Relaxed surfaces of PdAsS (P213)

Miller indices refer to the conventional cell with roughly a = 6.0 Å. A slab's termination, or an adsorbate's site, needn't be the most stable one. Unless it was free, the lattice is the bulk crystal's, which may come from another functional.

A (100) slab (8 As, 8 Pd and 8 S atoms), relaxed in r2SCAN:
24
Lattice="5.9916 0 0 0 5.9916 0 0 0 24.6066" pbc="T T F"
As 5.341 2.225 7.127
S 2.256 3.816 7.17
Pd 1.586 1.574 7.892
Pd 4.574 4.455 7.884
S 3.931 0.891 8.308
As 0.906 5.164 8.35
S 0.73 2.185 10.205
As 3.736 3.827 10.152
Pd 4.395 1.524 10.844
Pd 1.4 4.507 10.799
As 2.062 0.848 11.446
S 5.033 5.145 11.469
S 2.038 3.842 13.137
As 5.058 2.148 13.16
Pd 1.399 1.472 13.763
Pd 4.396 4.48 13.808
S 3.726 0.811 14.402
As 0.74 5.16 14.455
S 0.935 2.105 16.299
As 3.901 3.823 16.257
Pd 4.582 1.422 16.715
Pd 1.578 4.532 16.722
S 5.252 5.171 17.437
As 2.345 0.771 17.479

A (100) slab with H added as an adsorbate (16 As, 1 H, 16 Pd and 16 S atoms), relaxed in r2SCAN with the first 24 atoms held:
49
Lattice="5.9916 5.9916 0 -5.9916 5.9916 0 0 0 24.6066" pbc="T T F"
As -0.651 2.225 5.877
S -3.736 3.816 5.92
S 2.256 3.816 5.92
As -0.651 8.216 5.877
Pd -1.418 4.455 6.634
Pd -4.405 7.566 6.642
Pd 1.586 7.566 6.642
Pd -1.418 10.447 6.634
As -5.086 5.164 7.1
As 0.906 5.164 7.1
S -2.06 6.883 7.058
S 3.931 6.883 7.058
As -2.256 3.827 8.902
As 3.736 3.827 8.902
S 0.73 2.185 8.955
S 0.73 8.177 8.955
Pd 1.4 4.507 9.549
Pd 1.4 10.499 9.549
Pd -1.596 7.515 9.594
Pd 4.395 7.515 9.594
S -0.958 5.145 10.219
S 5.033 5.145 10.219
As -3.929 6.839 10.196
As 2.062 6.839 10.196
As -0.933 2.156 11.907
S 2.042 3.858 11.901
As -0.934 8.15 11.902
S 2.034 9.84 11.899
Pd 1.405 1.475 12.516
Pd 1.4 7.475 12.511
Pd -1.587 4.491 12.57
Pd 4.405 4.496 12.565
S -2.272 6.809 13.093
As 0.745 5.179 13.213
S 3.733 6.824 13.156
As 0.734 11.158 13.199
As -2.058 3.847 15.03
As -2.044 9.856 15.044
S 0.918 2.189 15.057
S 0.964 8.144 15.101
Pd -1.383 1.461 15.506
Pd -4.399 4.519 15.513
Pd 1.609 4.572 15.503
Pd -1.307 7.506 15.575
As -3.592 6.781 16.07
S -0.691 5.226 16.222
S -0.696 11.198 16.233
As 2.385 6.793 16.286
H -4.016 7.059 17.501

A (100) slab with H added as an adsorbate (16 As, 1 H, 16 Pd and 16 S atoms), relaxed in r2SCAN with the first 24 atoms held:
49
Lattice="5.9916 5.9916 0 -5.9916 5.9916 0 0 0 24.6066" pbc="T T F"
As -0.651 2.225 5.877
S -3.736 3.816 5.92
S 2.256 3.816 5.92
As -0.651 8.216 5.877
Pd -1.418 4.455 6.634
Pd -4.405 7.566 6.642
Pd 1.586 7.566 6.642
Pd -1.418 10.447 6.634
As -5.086 5.164 7.1
As 0.906 5.164 7.1
S -2.06 6.883 7.058
S 3.931 6.883 7.058
As -2.256 3.827 8.902
As 3.736 3.827 8.902
S 0.73 2.185 8.955
S 0.73 8.177 8.955
Pd 1.4 4.507 9.549
Pd 1.4 10.499 9.549
Pd -1.596 7.515 9.594
Pd 4.395 7.515 9.594
S -0.958 5.145 10.219
S 5.033 5.145 10.219
As -3.929 6.839 10.196
As 2.062 6.839 10.196
As -0.904 2.165 11.896
S 2.05 3.857 11.888
As -0.913 8.144 11.904
S 2.044 9.832 11.895
Pd 1.415 1.478 12.504
Pd -1.582 4.489 12.548
Pd 4.416 4.474 12.579
Pd 1.416 7.475 12.55
S -2.249 6.807 13.146
As 0.751 5.168 13.202
S 3.792 6.817 13.176
As 0.752 11.156 13.2
S 0.931 2.104 15.004
As -2.125 3.861 14.99
S 0.905 8.102 15.035
As -2.111 9.799 14.993
Pd -4.45 4.532 15.491
Pd 1.552 4.525 15.468
Pd -1.442 7.404 15.477
Pd 4.485 7.439 15.477
S -0.764 5.155 16.213
As -3.68 6.773 16.236
S -0.771 11.145 16.189
As 2.239 6.759 16.285
H -1.303 1.918 16.931

A (100) slab with CO added as an adsorbate (16 As, 1 C, 1 O, 16 Pd and 16 S atoms), relaxed in r2SCAN with the first 24 atoms held:
50
Lattice="5.9916 5.9916 0 -5.9916 5.9916 0 0 0 24.6066" pbc="T T F"
As -0.651 2.225 5.877
S -3.736 3.816 5.92
S 2.256 3.816 5.92
As -0.651 8.216 5.877
Pd -1.418 4.455 6.634
Pd -4.405 7.566 6.642
Pd 1.586 7.566 6.642
Pd -1.418 10.447 6.634
As -5.086 5.164 7.1
As 0.906 5.164 7.1
S -2.06 6.883 7.058
S 3.931 6.883 7.058
As -2.256 3.827 8.902
As 3.736 3.827 8.902
S 0.73 2.185 8.955
S 0.73 8.177 8.955
Pd 1.4 4.507 9.549
Pd 1.4 10.499 9.549
Pd -1.596 7.515 9.594
Pd 4.395 7.515 9.594
S -0.958 5.145 10.219
S 5.033 5.145 10.219
As -3.929 6.839 10.196
As 2.062 6.839 10.196
As -0.91 2.165 11.885
S 2.044 3.846 11.891
As -0.904 8.158 11.926
S 2.057 9.853 11.883
Pd 1.418 1.487 12.542
Pd 4.415 4.514 12.527
Pd 1.417 7.471 12.504
Pd -1.572 4.476 12.592
S 3.745 6.818 13.12
As 0.756 5.165 13.205
As 0.758 11.166 13.186
S -2.188 6.837 13.289
As 3.863 3.904 14.925
S 0.904 2.081 15.017
As -2.107 3.755 14.989
S 0.96 8.071 14.996
Pd -4.447 4.471 15.454
Pd 1.556 4.509 15.485
Pd -1.489 7.424 15.546
Pd 4.556 7.377 15.473
S -0.761 5.011 16.232
As 2.324 6.744 16.238
S -0.771 11.123 16.218
As -3.832 6.683 16.265
C -1.237 7.952 17.407
O -1.073 8.186 18.502

A (100) slab with CO added as an adsorbate (16 As, 1 C, 1 O, 16 Pd and 16 S atoms), relaxed in r2SCAN with the first 24 atoms held:
50
Lattice="5.9916 5.9916 0 -5.9916 5.9916 0 0 0 24.6066" pbc="T T F"
As -0.651 2.225 5.877
S -3.736 3.816 5.92
S 2.256 3.816 5.92
As -0.651 8.216 5.877
Pd -1.418 4.455 6.634
Pd -4.405 7.566 6.642
Pd 1.586 7.566 6.642
Pd -1.418 10.447 6.634
As -5.086 5.164 7.1
As 0.906 5.164 7.1
S -2.06 6.883 7.058
S 3.931 6.883 7.058
As -2.256 3.827 8.902
As 3.736 3.827 8.902
S 0.73 2.185 8.955
S 0.73 8.177 8.955
Pd 1.4 4.507 9.549
Pd 1.4 10.499 9.549
Pd -1.596 7.515 9.594
Pd 4.395 7.515 9.594
S -0.958 5.145 10.219
S 5.033 5.145 10.219
As -3.929 6.839 10.196
As 2.062 6.839 10.196
As -0.936 2.153 11.899
S 2.033 3.846 11.923
As -0.924 8.143 11.903
S 2.052 9.834 11.875
Pd 1.393 1.475 12.505
Pd 4.397 4.485 12.537
Pd 1.418 7.47 12.531
Pd -1.581 4.477 12.588
S -2.265 6.823 13.141
S 3.74 6.811 13.135
As 0.742 11.152 13.178
As 0.764 5.157 13.264
S 0.884 2.068 14.983
As -2.133 3.833 14.998
S 0.891 8.133 15.005
As -2.09 9.826 14.952
Pd -4.452 4.541 15.462
Pd -1.462 7.439 15.451
Pd 4.54 7.431 15.464
Pd 1.534 4.517 15.593
S -0.855 5.21 16.218
As -3.695 6.77 16.221
S -0.782 11.163 16.193
As 2.301 6.907 16.254
C 1.897 4.056 17.534
O 2.035 3.862 18.638
